Relaxed structures from a DFT study of these cases:
- MoOF4 adsorbed on TiN(111), with a full layer of O in the places of the next N, and H on one O in three
- the reaction O-H* + MoOF4 → O-MoF4(OH)* on TiN(111), with a full layer of O in the places of the next N, and H on one O in three
- the reaction O-H* + MoOF4 → O-MoOF3* + HF on TiN(111), with a full layer of O in the places of the next N, and H on one O in three

They can include metastable forms and reference structures, such as a clean host or a free molecule. Learned potentials proposed many of the starting structures, and made any amorphous part.

A slab (F4H4MoN36O25Ti48), relaxed in r2SCAN+rVV10 with the first 48 atoms held:
118
Lattice="10.3475 0 0 -5.1737 8.9612 0 0 0 27.5" pbc="T T F"
O 1.725 0 6
O 6.898 0 6
O -0.862 1.494 6
O 4.312 1.494 6
O 1.725 2.987 6
O 6.898 2.987 6
O -0.862 4.481 6
O 4.312 4.481 6
O -3.449 5.974 6
O 1.725 5.974 6
O -0.862 7.468 6
O 4.312 7.468 6
Ti 3.449 0 6.95
Ti 8.623 0 6.95
Ti 0.862 1.494 6.95
Ti 6.036 1.494 6.95
Ti -1.725 2.987 6.95
Ti 3.449 2.987 6.95
Ti 0.862 4.481 6.95
Ti 6.036 4.481 6.95
Ti -1.725 5.974 6.95
Ti 3.449 5.974 6.95
Ti -4.312 7.468 6.95
Ti 0.862 7.468 6.95
N 0 0 8.17
N 5.174 0 8.17
N 2.587 1.494 8.17
N 7.761 1.494 8.17
N 0 2.987 8.17
N 5.174 2.987 8.17
N -2.587 4.481 8.17
N 2.587 4.481 8.17
N 0 5.974 8.17
N 5.174 5.974 8.17
N -2.587 7.468 8.17
N 2.587 7.468 8.17
Ti 1.725 0 9.389
Ti 6.898 0 9.389
Ti -0.862 1.494 9.389
Ti 4.312 1.494 9.389
Ti 1.725 2.987 9.389
Ti 6.898 2.987 9.389
Ti -0.862 4.481 9.389
Ti 4.312 4.481 9.389
Ti -3.449 5.974 9.389
Ti 1.725 5.974 9.389
Ti -0.862 7.468 9.389
Ti 4.312 7.468 9.389
N 0.861 1.496 10.612
N 6.033 1.497 10.613
N -1.722 2.987 10.612
N 3.453 2.986 10.612
N 0.86 4.478 10.612
N 6.033 4.476 10.611
N -1.726 5.978 10.612
N 3.448 5.978 10.611
N -4.307 7.466 10.612
N 0.867 7.469 10.613
N -1.727 8.957 10.613
N 3.446 8.957 10.611
Ti 2.586 1.496 11.831
Ti 7.758 1.49 11.83
Ti 0.002 2.987 11.839
Ti 5.174 2.989 11.85
Ti 2.59 4.481 11.83
Ti 7.756 4.481 11.83
Ti -0.003 5.975 11.83
Ti 5.173 5.974 11.828
Ti -0.002 8.96 11.837
Ti 5.174 8.957 11.83
Ti -2.589 7.468 11.85
Ti 2.59 7.465 11.85
N -0.857 1.502 13.063
N 4.316 1.5 13.071
N 1.71 2.985 13.064
N 6.885 2.981 13.063
N -0.855 4.471 13.063
N 4.319 4.47 13.063
N -3.444 5.982 13.065
N 1.727 5.984 13.063
N -0.873 7.467 13.073
N 4.301 7.465 13.063
N -3.442 8.951 13.064
N 1.727 8.953 13.071
Ti 8.544 2.988 14.245
Ti 6.07 4.537 14.245
Ti 3.484 5.912 14.242
Ti 5.965 7.463 14.245
Ti 3.483 0.059 14.266
Ti 8.655 0.059 14.256
Ti 0.896 1.417 14.254
Ti 6.072 1.433 14.273
Ti 3.376 2.982 14.251
Ti 0.911 4.545 14.252
Ti -1.683 5.913 14.263
Ti 0.794 7.468 14.268
O 10.34 -0.001 15.244
O -2.576 4.474 15.222
O 2.585 4.48 15.244
O 5.171 0 15.257
O 2.58 1.494 15.253
O 7.767 1.494 15.251
O 0.002 5.966 15.253
O 5.18 5.965 15.33
O 2.591 7.467 15.349
O -0.001 2.986 15.376
O 5.168 2.995 15.369
O -2.593 7.465 15.369
H -0.01 2.986 16.341
H 5.053 3.174 16.324
H 2.78 7.355 16.31
H -2.794 7.473 16.326
F -4.122 7.493 17.55
F 4.395 4.28 17.557
F 6.854 5.007 17.635
F 3.632 6.841 17.593
Mo 5.264 5.914 17.997
O 5.219 5.944 19.645

A slab (F4H4MoN36O25Ti48), relaxed in r2SCAN+rVV10 with the first 48 atoms held:
118
Lattice="10.3475 0 0 -5.1737 8.9612 0 0 0 27.5" pbc="T T F"
O 1.725 0 6
O 6.898 0 6
O -0.862 1.494 6
O 4.312 1.494 6
O 1.725 2.987 6
O 6.898 2.987 6
O -0.862 4.481 6
O 4.312 4.481 6
O -3.449 5.974 6
O 1.725 5.974 6
O -0.862 7.468 6
O 4.312 7.468 6
Ti 3.449 0 6.95
Ti 8.623 0 6.95
Ti 0.862 1.494 6.95
Ti 6.036 1.494 6.95
Ti -1.725 2.987 6.95
Ti 3.449 2.987 6.95
Ti 0.862 4.481 6.95
Ti 6.036 4.481 6.95
Ti -1.725 5.974 6.95
Ti 3.449 5.974 6.95
Ti -4.312 7.468 6.95
Ti 0.862 7.468 6.95
N 0 0 8.17
N 5.174 0 8.17
N 2.587 1.494 8.17
N 7.761 1.494 8.17
N 0 2.987 8.17
N 5.174 2.987 8.17
N -2.587 4.481 8.17
N 2.587 4.481 8.17
N 0 5.974 8.17
N 5.174 5.974 8.17
N -2.587 7.468 8.17
N 2.587 7.468 8.17
Ti 1.725 0 9.389
Ti 6.898 0 9.389
Ti -0.862 1.494 9.389
Ti 4.312 1.494 9.389
Ti 1.725 2.987 9.389
Ti 6.898 2.987 9.389
Ti -0.862 4.481 9.389
Ti 4.312 4.481 9.389
Ti -3.449 5.974 9.389
Ti 1.725 5.974 9.389
Ti -0.862 7.468 9.389
Ti 4.312 7.468 9.389
N 0.859 1.501 10.62
N 6.037 1.484 10.617
N -1.712 3.007 10.602
N 3.464 2.969 10.603
N 0.859 4.489 10.617
N 6.035 4.472 10.619
N -1.724 5.985 10.62
N 3.441 5.974 10.611
N 0.866 7.468 10.608
N 6.021 7.47 10.599
N -1.721 8.954 10.618
N 3.445 8.957 10.611
Ti 10.334 0 11.833
Ti 7.793 1.532 11.795
Ti 5.184 2.952 11.849
Ti 2.608 4.432 11.799
Ti -2.572 4.497 11.849
Ti 5.159 5.979 11.827
Ti -2.647 7.476 11.829
Ti 2.597 1.478 11.85
Ti 0.005 3.011 11.863
Ti 0.006 6.025 11.876
Ti 2.552 7.462 11.887
Ti 0.012 8.912 11.883
N 6.91 0.024 13.017
N 1.754 5.942 13.022
N -0.919 7.469 13.039
N -0.866 1.502 13.073
N 4.313 1.499 13.073
N 1.719 2.997 13.061
N 6.887 2.985 13.068
N -0.855 4.474 13.073
N 4.315 4.468 13.064
N -3.438 5.981 13.06
N 4.304 7.467 13.052
N -3.446 8.949 13.073
Ti 3.502 0.025 14.221
Ti 8.553 0.015 14.181
Ti 6.082 1.407 14.202
Ti 0.926 1.478 14.214
Ti 0.909 4.582 14.199
Ti -1.658 5.955 14.22
Ti 3.44 5.959 14.237
Ti 5.986 7.417 14.216
Ti 3.351 2.998 14.286
Ti 8.523 2.972 14.283
Ti 6.07 4.561 14.263
O 7.757 1.482 15.25
O -2.584 4.483 15.245
O 2.586 4.486 15.238
O 5.161 5.965 15.24
O 2.593 1.488 15.255
O 10.336 0.002 15.358
O 0.001 2.999 15.369
O 5.172 2.984 15.367
O 0.015 5.99 15.418
O -2.606 7.459 15.394
O 2.663 7.467 15.394
O 0.003 8.956 15.403
Ti 0.926 7.483 15.915
H 10.081 0.031 16.307
H 0.035 3.021 16.332
H 5.179 3.003 16.331
H -2.735 7.42 16.35
F 8.925 0.129 17.568
F 2.949 5.632 17.752
F 1.353 7.683 17.763
F 5.202 7.036 18.026
Mo 3.373 7.367 18.353
O 3.232 7.497 19.992

A slab (F4H4MoN36O25Ti48), relaxed in r2SCAN+rVV10 with the first 48 atoms held:
118
Lattice="10.3475 0 0 -5.1737 8.9612 0 0 0 27.5" pbc="T T F"
O 1.725 0 6
O 6.898 0 6
O -0.862 1.494 6
O 4.312 1.494 6
O 1.725 2.987 6
O 6.898 2.987 6
O -0.862 4.481 6
O 4.312 4.481 6
O -3.449 5.974 6
O 1.725 5.974 6
O -0.862 7.468 6
O 4.312 7.468 6
Ti 3.449 0 6.95
Ti 8.623 0 6.95
Ti 0.862 1.494 6.95
Ti 6.036 1.494 6.95
Ti -1.725 2.987 6.95
Ti 3.449 2.987 6.95
Ti 0.862 4.481 6.95
Ti 6.036 4.481 6.95
Ti -1.725 5.974 6.95
Ti 3.449 5.974 6.95
Ti -4.312 7.468 6.95
Ti 0.862 7.468 6.95
N 0 0 8.17
N 5.174 0 8.17
N 2.587 1.494 8.17
N 7.761 1.494 8.17
N 0 2.987 8.17
N 5.174 2.987 8.17
N -2.587 4.481 8.17
N 2.587 4.481 8.17
N 0 5.974 8.17
N 5.174 5.974 8.17
N -2.587 7.468 8.17
N 2.587 7.468 8.17
Ti 1.725 0 9.389
Ti 6.898 0 9.389
Ti -0.862 1.494 9.389
Ti 4.312 1.494 9.389
Ti 1.725 2.987 9.389
Ti 6.898 2.987 9.389
Ti -0.862 4.481 9.389
Ti 4.312 4.481 9.389
Ti -3.449 5.974 9.389
Ti 1.725 5.974 9.389
Ti -0.862 7.468 9.389
Ti 4.312 7.468 9.389
N 0.859 1.497 10.612
N 6.035 1.496 10.612
N -1.72 2.988 10.612
N 3.452 2.986 10.612
N 0.86 4.476 10.613
N 6.035 4.478 10.612
N -1.726 5.979 10.614
N 3.446 5.977 10.611
N -4.307 7.468 10.611
N 0.867 7.466 10.613
N -1.726 8.956 10.611
N 3.447 8.956 10.611
Ti 0 0 11.828
Ti 2.583 1.492 11.83
Ti 7.763 1.491 11.83
Ti 5.173 2.988 11.838
Ti -2.584 4.478 11.83
Ti 2.589 4.481 11.83
Ti 0 5.972 11.836
Ti 5.173 5.978 11.83
Ti -2.59 7.469 11.85
Ti 2.588 7.469 11.85
Ti -0.002 8.958 11.829
Ti 0.001 2.986 11.85
N -0.857 1.502 13.065
N 4.316 1.502 13.062
N 1.712 2.988 13.064
N 6.887 2.988 13.063
N -0.858 4.471 13.073
N 4.317 4.467 13.064
N -3.441 5.981 13.063
N 1.729 5.982 13.07
N -0.871 7.465 13.071
N 4.299 7.469 13.063
N 1.726 8.947 13.063
N -3.445 8.951 13.063
Ti 8.654 0.057 14.245
Ti 0.894 1.429 14.246
Ti 6.076 1.426 14.246
Ti 5.965 7.466 14.242
Ti 3.484 0.057 14.256
Ti 3.366 2.979 14.253
Ti 8.549 2.991 14.262
Ti 0.898 4.539 14.265
Ti 6.069 4.554 14.251
Ti -1.689 5.914 14.269
Ti 3.482 5.909 14.252
Ti 0.792 7.468 14.273
O 2.591 1.486 15.244
O 7.749 1.499 15.222
O 5.174 5.973 15.244
O 5.171 0.005 15.251
O 10.337 0.001 15.329
O 2.591 4.475 15.253
O 7.753 4.479 15.253
O 0.001 5.972 15.257
O -2.588 7.47 15.349
O 0.001 2.981 15.369
O 5.173 2.985 15.376
O 2.597 7.466 15.368
H 0.107 2.814 16.326
H 5.177 2.981 16.341
H 2.811 7.458 16.324
H -2.782 7.576 16.309
F 0.805 1.666 17.547
F 8.681 0.991 17.636
F 4.083 7.452 17.559
F -3.66 8.047 17.592
Mo 10.253 0.052 17.996
O 10.304 0.03 19.645

A slab (F4H4MoN36O25Ti48), relaxed in r2SCAN+rVV10 with the first 48 atoms held:
118
Lattice="10.3475 0 0 -5.1737 8.9612 0 0 0 27.5" pbc="T T F"
O 1.725 0 6
O 6.898 0 6
O -0.862 1.494 6
O 4.312 1.494 6
O 1.725 2.987 6
O 6.898 2.987 6
O -0.862 4.481 6
O 4.312 4.481 6
O -3.449 5.974 6
O 1.725 5.974 6
O -0.862 7.468 6
O 4.312 7.468 6
Ti 3.449 0 6.95
Ti 8.623 0 6.95
Ti 0.862 1.494 6.95
Ti 6.036 1.494 6.95
Ti -1.725 2.987 6.95
Ti 3.449 2.987 6.95
Ti 0.862 4.481 6.95
Ti 6.036 4.481 6.95
Ti -1.725 5.974 6.95
Ti 3.449 5.974 6.95
Ti -4.312 7.468 6.95
Ti 0.862 7.468 6.95
N 0 0 8.17
N 5.174 0 8.17
N 2.587 1.494 8.17
N 7.761 1.494 8.17
N 0 2.987 8.17
N 5.174 2.987 8.17
N -2.587 4.481 8.17
N 2.587 4.481 8.17
N 0 5.974 8.17
N 5.174 5.974 8.17
N -2.587 7.468 8.17
N 2.587 7.468 8.17
Ti 1.725 0 9.389
Ti 6.898 0 9.389
Ti -0.862 1.494 9.389
Ti 4.312 1.494 9.389
Ti 1.725 2.987 9.389
Ti 6.898 2.987 9.389
Ti -0.862 4.481 9.389
Ti 4.312 4.481 9.389
Ti -3.449 5.974 9.389
Ti 1.725 5.974 9.389
Ti -0.862 7.468 9.389
Ti 4.312 7.468 9.389
N 0.86 1.498 10.612
N 6.032 1.497 10.61
N -1.719 2.988 10.61
N 3.451 2.988 10.614
N 0.862 4.478 10.614
N 6.033 4.476 10.611
N -1.725 5.978 10.612
N 3.447 5.976 10.614
N -4.307 7.466 10.612
N 0.867 7.466 10.612
N -1.728 8.958 10.611
N 3.447 8.955 10.61
Ti 5.172 -0.001 11.827
Ti 2.584 1.493 11.834
Ti 7.759 1.492 11.818
Ti 0.001 2.989 11.847
Ti 5.172 2.988 11.845
Ti -2.586 4.481 11.827
Ti 2.586 4.48 11.842
Ti 0 5.975 11.837
Ti 5.175 5.971 11.834
Ti -2.586 7.468 11.845
Ti 2.588 7.467 11.847
Ti 5.174 8.957 11.826
N -0.856 1.501 13.056
N 4.313 1.504 13.064
N 1.713 2.987 13.074
N 6.885 2.989 13.056
N -0.853 4.471 13.066
N 4.315 4.47 13.073
N -3.443 5.983 13.066
N 1.729 5.98 13.076
N -0.873 7.467 13.068
N 4.299 7.464 13.065
N -3.443 8.949 13.066
N 1.729 8.948 13.058
Ti 8.659 0.064 14.245
Ti 6.071 1.429 14.237
Ti 8.55 2.988 14.239
Ti 3.494 0.063 14.253
Ti 0.902 1.432 14.256
Ti 3.377 2.984 14.268
Ti 0.896 4.54 14.277
Ti 6.067 4.545 14.257
Ti -1.692 5.901 14.252
Ti 3.483 5.912 14.271
Ti 0.791 7.462 14.261
Ti 5.957 7.473 14.251
O 10.343 0 15.247
O 7.757 1.495 15.237
O 5.178 0.004 15.254
O 2.586 1.484 15.256
O 2.587 4.478 15.262
O 7.759 4.472 15.254
O -0.007 5.975 15.258
O 5.179 5.975 15.257
O -0.014 2.971 15.368
O 5.183 2.982 15.365
O -2.588 7.466 15.382
O 2.587 7.48 15.369
H -0.177 2.835 16.323
H 5.331 2.891 16.326
H -2.59 7.465 16.347
H 2.627 7.681 16.325
F 2.857 8.832 17.639
F -1.071 2.121 17.654
O 6.359 2.274 17.734
Mo 7.658 1.54 18.485
F 6.936 0.475 19.819
F 8.179 2.687 19.844

A slab (F4H4MoN36O25Ti48), relaxed in r2SCAN+rVV10 with the first 48 atoms held:
118
Lattice="10.3475 0 0 -5.1737 8.9612 0 0 0 27.5" pbc="T T F"
O 1.725 0 6
O 6.898 0 6
O -0.862 1.494 6
O 4.312 1.494 6
O 1.725 2.987 6
O 6.898 2.987 6
O -0.862 4.481 6
O 4.312 4.481 6
O -3.449 5.974 6
O 1.725 5.974 6
O -0.862 7.468 6
O 4.312 7.468 6
Ti 3.449 0 6.95
Ti 8.623 0 6.95
Ti 0.862 1.494 6.95
Ti 6.036 1.494 6.95
Ti -1.725 2.987 6.95
Ti 3.449 2.987 6.95
Ti 0.862 4.481 6.95
Ti 6.036 4.481 6.95
Ti -1.725 5.974 6.95
Ti 3.449 5.974 6.95
Ti -4.312 7.468 6.95
Ti 0.862 7.468 6.95
N 0 0 8.17
N 5.174 0 8.17
N 2.587 1.494 8.17
N 7.761 1.494 8.17
N 0 2.987 8.17
N 5.174 2.987 8.17
N -2.587 4.481 8.17
N 2.587 4.481 8.17
N 0 5.974 8.17
N 5.174 5.974 8.17
N -2.587 7.468 8.17
N 2.587 7.468 8.17
Ti 1.725 0 9.389
Ti 6.898 0 9.389
Ti -0.862 1.494 9.389
Ti 4.312 1.494 9.389
Ti 1.725 2.987 9.389
Ti 6.898 2.987 9.389
Ti -0.862 4.481 9.389
Ti 4.312 4.481 9.389
Ti -3.449 5.974 9.389
Ti 1.725 5.974 9.389
Ti -0.862 7.468 9.389
Ti 4.312 7.468 9.389
N 0.859 1.494 10.614
N 6.033 1.498 10.614
N -1.724 2.988 10.613
N 3.454 2.986 10.611
N 0.862 4.477 10.611
N 6.032 4.478 10.611
N -1.727 5.978 10.611
N 3.449 5.978 10.612
N -4.308 7.466 10.612
N 0.868 7.467 10.614
N -1.726 8.955 10.611
N 3.446 8.958 10.612
Ti 2.589 1.493 11.825
Ti 7.762 1.489 11.831
Ti -0.002 2.989 11.836
Ti 2.592 4.482 11.832
Ti 7.753 4.483 11.834
Ti -0.007 5.97 11.823
Ti 5.172 5.973 11.827
Ti 0.001 8.959 11.832
Ti 5.172 8.953 11.835
Ti 5.174 2.995 11.855
Ti -2.591 7.466 11.851
Ti 2.592 7.465 11.853
N -0.861 1.501 13.066
N 4.316 1.499 13.068
N 1.712 2.985 13.06
N 6.886 2.984 13.064
N -0.854 4.467 13.063
N 4.317 4.474 13.065
N -3.447 5.984 13.064
N 1.725 5.983 13.061
N -0.871 7.467 13.066
N 4.3 7.468 13.067
N -3.44 8.952 13.061
N 1.73 8.953 13.074
Ti 0.894 1.422 14.246
Ti 6.07 4.531 14.24
Ti -1.683 5.914 14.245
Ti 3.482 5.921 14.24
Ti 5.98 7.475 14.24
Ti 3.484 0.062 14.271
Ti 8.65 0.062 14.278
Ti 6.066 1.436 14.271
Ti 3.38 2.982 14.254
Ti 8.54 2.999 14.254
Ti 0.911 4.546 14.257
Ti 0.798 7.468 14.268
O 0 0.005 15.23
O 2.581 1.494 15.245
O -2.588 4.485 15.245
O 2.582 4.462 15.231
O 0.001 5.966 15.247
O 7.763 1.5 15.252
O 5.165 2.987 15.346
O -2.576 7.466 15.344
O 2.577 7.472 15.347
O -0.003 8.957 15.251
O 0 2.985 15.376
O 5.162 5.985 15.423
H 0.004 2.978 16.341
H 5.141 3.225 16.31
H -2.682 7.241 16.301
H 2.716 7.172 16.292
F 3.278 6.152 17.314
F 5.088 4.192 17.55
O -3.435 6.271 17.457
Mo 5.236 6.116 17.627
F 4.942 7.96 17.692
F 5.031 5.952 19.444

A slab (F4H4MoN36O25Ti48), relaxed in r2SCAN+rVV10 with the first 48 atoms held:
118
Lattice="10.3475 0 0 -5.1737 8.9612 0 0 0 27.5" pbc="T T F"
O 1.725 0 6
O 6.898 0 6
O -0.862 1.494 6
O 4.312 1.494 6
O 1.725 2.987 6
O 6.898 2.987 6
O -0.862 4.481 6
O 4.312 4.481 6
O -3.449 5.974 6
O 1.725 5.974 6
O -0.862 7.468 6
O 4.312 7.468 6
Ti 3.449 0 6.95
Ti 8.623 0 6.95
Ti 0.862 1.494 6.95
Ti 6.036 1.494 6.95
Ti -1.725 2.987 6.95
Ti 3.449 2.987 6.95
Ti 0.862 4.481 6.95
Ti 6.036 4.481 6.95
Ti -1.725 5.974 6.95
Ti 3.449 5.974 6.95
Ti -4.312 7.468 6.95
Ti 0.862 7.468 6.95
N 0 0 8.17
N 5.174 0 8.17
N 2.587 1.494 8.17
N 7.761 1.494 8.17
N 0 2.987 8.17
N 5.174 2.987 8.17
N -2.587 4.481 8.17
N 2.587 4.481 8.17
N 0 5.974 8.17
N 5.174 5.974 8.17
N -2.587 7.468 8.17
N 2.587 7.468 8.17
Ti 1.725 0 9.389
Ti 6.898 0 9.389
Ti -0.862 1.494 9.389
Ti 4.312 1.494 9.389
Ti 1.725 2.987 9.389
Ti 6.898 2.987 9.389
Ti -0.862 4.481 9.389
Ti 4.312 4.481 9.389
Ti -3.449 5.974 9.389
Ti 1.725 5.974 9.389
Ti -0.862 7.468 9.389
Ti 4.312 7.468 9.389
N 0.862 1.498 10.612
N 6.035 1.497 10.613
N -1.721 2.984 10.611
N 3.454 2.987 10.612
N 0.859 4.474 10.614
N 6.033 4.476 10.609
N -1.727 5.975 10.611
N 3.447 5.979 10.612
N -4.309 7.469 10.613
N 0.867 7.467 10.612
N -1.724 8.959 10.612
N 3.445 8.958 10.611
Ti 5.182 0.002 11.836
Ti 10.342 0.004 11.834
Ti 2.582 1.494 11.83
Ti 7.761 1.49 11.826
Ti 2.586 4.481 11.833
Ti 7.762 4.472 11.829
Ti 0.002 5.977 11.826
Ti 5.177 5.97 11.823
Ti -2.587 7.467 11.835
Ti -0.007 2.982 11.854
Ti 5.178 2.985 11.852
Ti 2.588 7.472 11.851
N -0.86 1.502 13.067
N 4.312 1.505 13.063
N 1.718 2.986 13.072
N 6.888 2.983 13.061
N -0.854 4.47 13.062
N 4.315 4.469 13.066
N -3.444 5.986 13.062
N 1.726 5.981 13.069
N -0.874 7.465 13.064
N 4.302 7.464 13.06
N -3.444 8.949 13.065
N 1.728 8.952 13.065
Ti 8.648 0.054 14.234
Ti 6.051 1.443 14.242
Ti 8.555 2.989 14.241
Ti 6.062 4.542 14.248
Ti 3.493 0.063 14.251
Ti 0.898 1.435 14.261
Ti 3.387 2.984 14.283
Ti 0.897 4.532 14.269
Ti -1.694 5.895 14.251
Ti 3.483 5.911 14.257
Ti 0.789 7.457 14.263
Ti 5.951 7.479 14.257
O 0.002 0.003 15.244
O 2.585 1.484 15.25
O -2.589 4.485 15.233
O -0.009 5.971 15.248
O 5.177 5.977 15.245
O -0.003 8.948 15.228
O 0.002 2.984 15.347
O 5.178 2.992 15.343
O 2.587 4.48 15.251
O 2.588 7.452 15.347
O 7.753 1.485 15.423
O -2.588 7.465 15.376
H -0.218 2.895 16.31
H 5.528 3.014 16.289
H -2.578 7.464 16.342
H 2.73 7.637 16.304
F 6.621 3.024 17.321
F -1.112 2.502 17.548
O 3.238 8.819 17.46
Mo 7.674 1.369 17.634
F 5.948 0.654 17.709
F 7.717 1.632 19.45

A slab (F4H4MoN36O25Ti48, net moment 0.8 μB), relaxed in r2SCAN+rVV10 with the first 48 atoms held:
118
Lattice="10.3475 0 0 -5.1737 8.9612 0 0 0 27.5" pbc="T T F"
O 1.725 0 6
O 6.898 0 6
O -0.862 1.494 6
O 4.312 1.494 6
O 1.725 2.987 6
O 6.898 2.987 6
O -0.862 4.481 6
O 4.312 4.481 6
O -3.449 5.974 6
O 1.725 5.974 6
O -0.862 7.468 6
O 4.312 7.468 6
Ti 3.449 0 6.95
Ti 8.623 0 6.95
Ti 0.862 1.494 6.95
Ti 6.036 1.494 6.95
Ti -1.725 2.987 6.95
Ti 3.449 2.987 6.95
Ti 0.862 4.481 6.95
Ti 6.036 4.481 6.95
Ti -1.725 5.974 6.95
Ti 3.449 5.974 6.95
Ti -4.312 7.468 6.95
Ti 0.862 7.468 6.95
N 0 0 8.17
N 5.174 0 8.17
N 2.587 1.494 8.17
N 7.761 1.494 8.17
N 0 2.987 8.17
N 5.174 2.987 8.17
N -2.587 4.481 8.17
N 2.587 4.481 8.17
N 0 5.974 8.17
N 5.174 5.974 8.17
N -2.587 7.468 8.17
N 2.587 7.468 8.17
Ti 1.725 0 9.389
Ti 6.898 0 9.389
Ti -0.862 1.494 9.389
Ti 4.312 1.494 9.389
Ti 1.725 2.987 9.389
Ti 6.898 2.987 9.389
Ti -0.862 4.481 9.389
Ti 4.312 4.481 9.389
Ti -3.449 5.974 9.389
Ti 1.725 5.974 9.389
Ti -0.862 7.468 9.389
Ti 4.312 7.468 9.389
N 0.861 1.497 10.611
N 6.033 1.495 10.614
N -1.721 2.986 10.612
N 3.453 2.985 10.61
N 0.859 4.479 10.612
N 6.033 4.476 10.609
N -1.726 5.978 10.612
N 3.447 5.979 10.611
N -4.306 7.467 10.611
N 0.866 7.47 10.613
N -1.725 8.958 10.614
N 3.445 8.957 10.61
Ti 2.586 1.496 11.831
Ti 7.759 1.49 11.833
Ti 0.003 2.987 11.838
Ti 5.174 2.988 11.847
Ti 2.588 4.481 11.826
Ti 7.756 4.479 11.827
Ti -0.004 5.978 11.831
Ti 5.174 5.974 11.823
Ti -2.587 7.469 11.847
Ti 2.589 7.467 11.848
Ti -0.002 8.96 11.842
Ti 5.173 8.959 11.826
N -0.856 1.5 13.062
N 4.316 1.5 13.074
N 1.711 2.986 13.063
N 6.884 2.979 13.063
N -0.856 4.472 13.062
N 4.318 4.47 13.059
N -3.443 5.982 13.061
N 1.726 5.985 13.062
N -0.872 7.467 13.078
N 4.301 7.466 13.059
N -3.441 8.952 13.063
N 1.726 8.954 13.075
Ti 8.548 2.985 14.245
Ti 6.072 4.533 14.244
Ti 3.482 5.914 14.241
Ti 5.967 7.464 14.243
Ti 3.481 0.057 14.275
Ti 8.652 0.054 14.26
Ti 0.895 1.419 14.253
Ti 6.069 1.438 14.283
Ti 3.38 2.982 14.254
Ti 0.909 4.544 14.251
Ti -1.685 5.916 14.269
Ti 0.799 7.468 14.278
O 7.769 1.494 15.249
O -2.576 4.473 15.214
O 2.585 4.481 15.236
O 5.167 8.96 15.237
O 5.171 -0.001 15.259
O 2.579 1.495 15.251
O 0.002 5.964 15.252
O 5.181 5.963 15.293
O -0.001 2.986 15.376
O 5.164 3.006 15.37
O -2.6 7.462 15.37
O 2.601 7.463 15.352
H -0.01 2.99 16.342
H 5.034 3.239 16.323
H 2.839 7.323 16.311
H -2.853 7.457 16.324
F 4.43 4.254 17.52
F 3.646 6.836 17.544
F -4.08 7.482 17.512
F 6.884 4.991 17.632
Mo 5.289 5.904 18.028
O 5.222 5.946 19.674

A slab (F3H3MoN36O25Ti48, net moment 1 μB), relaxed in r2SCAN+rVV10 with the first 48 atoms held:
116
Lattice="10.3475 0 0 -5.1737 8.9612 0 0 0 27.5" pbc="T T F"
O 1.725 0 6
O 6.898 0 6
O -0.862 1.494 6
O 4.312 1.494 6
O 1.725 2.987 6
O 6.898 2.987 6
O -0.862 4.481 6
O 4.312 4.481 6
O -3.449 5.974 6
O 1.725 5.974 6
O -0.862 7.468 6
O 4.312 7.468 6
Ti 3.449 0 6.95
Ti 8.623 0 6.95
Ti 0.862 1.494 6.95
Ti 6.036 1.494 6.95
Ti -1.725 2.987 6.95
Ti 3.449 2.987 6.95
Ti 0.862 4.481 6.95
Ti 6.036 4.481 6.95
Ti -1.725 5.974 6.95
Ti 3.449 5.974 6.95
Ti -4.312 7.468 6.95
Ti 0.862 7.468 6.95
N 0 0 8.17
N 5.174 0 8.17
N 2.587 1.494 8.17
N 7.761 1.494 8.17
N 0 2.987 8.17
N 5.174 2.987 8.17
N -2.587 4.481 8.17
N 2.587 4.481 8.17
N 0 5.974 8.17
N 5.174 5.974 8.17
N -2.587 7.468 8.17
N 2.587 7.468 8.17
Ti 1.725 0 9.389
Ti 6.898 0 9.389
Ti -0.862 1.494 9.389
Ti 4.312 1.494 9.389
Ti 1.725 2.987 9.389
Ti 6.898 2.987 9.389
Ti -0.862 4.481 9.389
Ti 4.312 4.481 9.389
Ti -3.449 5.974 9.389
Ti 1.725 5.974 9.389
Ti -0.862 7.468 9.389
Ti 4.312 7.468 9.389
N 8.621 -0.001 10.61
N 0.858 1.497 10.614
N 6.037 1.494 10.614
N -1.719 2.992 10.613
N 3.454 2.985 10.61
N 0.866 4.483 10.611
N 6.034 4.476 10.61
N -1.727 5.978 10.612
N 3.45 5.976 10.613
N 0.866 7.467 10.612
N 6.032 7.466 10.611
N -1.731 8.956 10.611
Ti 2.587 1.497 11.836
Ti 7.771 1.501 11.819
Ti 0.008 3.003 11.831
Ti 5.178 2.986 11.85
Ti 2.595 4.476 11.833
Ti 7.754 4.485 11.843
Ti -0.009 5.972 11.826
Ti 5.181 5.968 11.824
Ti -2.609 7.466 11.84
Ti 2.593 7.468 11.847
Ti -5.174 8.959 11.833
Ti -0.014 8.96 11.815
N 4.316 1.504 13.062
N 9.48 1.486 13.071
N 1.709 2.985 13.065
N 6.889 2.98 13.055
N -0.854 4.463 13.065
N 4.309 4.487 13.07
N -3.442 5.985 13.062
N 1.72 5.982 13.057
N -0.858 7.467 13.066
N 4.303 7.471 13.064
N -3.438 8.949 13.058
N 1.729 8.956 13.062
Ti 0.897 1.423 14.243
Ti 8.54 2.994 14.249
Ti 6.067 4.515 14.219
Ti -1.692 5.909 14.244
Ti 5.986 7.471 14.224
Ti 3.49 0.06 14.256
Ti 6.064 1.436 14.25
Ti 3.381 2.984 14.255
Ti 0.91 4.536 14.252
Ti 3.442 5.958 14.277
Ti 0.856 7.455 14.338
Ti 8.629 0.001 14.361
O -0.001 0.007 15.245
O 2.583 1.49 15.244
O 7.768 1.489 15.247
O -0.005 5.976 15.246
O 2.572 7.474 15.217
O 0 8.948 15.241
O 5.172 2.97 15.326
O 2.596 4.478 15.259
O 7.756 4.484 15.251
O -2.575 7.473 15.345
O -0.002 2.984 15.378
O 5.171 5.961 15.427
H -0.006 2.974 16.343
H 5.2 3.221 16.292
H -2.656 7.365 16.319
F 4.1 7.444 17.409
F 5.266 4.122 17.502
Mo 5.345 6.061 17.536
O -3.437 6.643 17.686
F 4.714 5.833 19.276
